Relaxed surfaces of ZrTa3C4 (Pm-3m)

Miller indices refer to the conventional cell with roughly a = 4.5 Å. A slab's termination, or an adsorbate's site, needn't be the most stable one. Unless it was free, the lattice is the bulk crystal's, which may come from another functional.

A (100) slab (12 C, 9 Ta and 3 Zr atoms), relaxed in r2SCAN with the first 8 atoms held:
24
Lattice="4.5165 0 0 0 4.5165 0 0 0 26.2913" pbc="T T F"
C 0 0 12.017
Ta 2.258 0 12.017
Ta 0 2.258 12.017
C 2.258 2.258 12.017
Zr 0 0 14.275
C 2.258 0 14.275
C 0 2.258 14.275
Ta 2.258 2.258 14.275
C 0 0 7.443
C 2.258 2.258 7.475
Ta 2.258 0 7.654
Ta 0 2.258 7.654
C 2.258 0 9.74
C 0 2.258 9.74
Zr 0 0 9.797
Ta 2.258 2.258 9.787
Ta 2.258 0 16.502
Ta 0 2.258 16.502
C 2.258 2.258 16.518
C 0 0 16.576
Ta 2.258 2.258 18.592
Zr 0 0 18.798
C 2.258 0 18.783
C 0 2.258 18.783
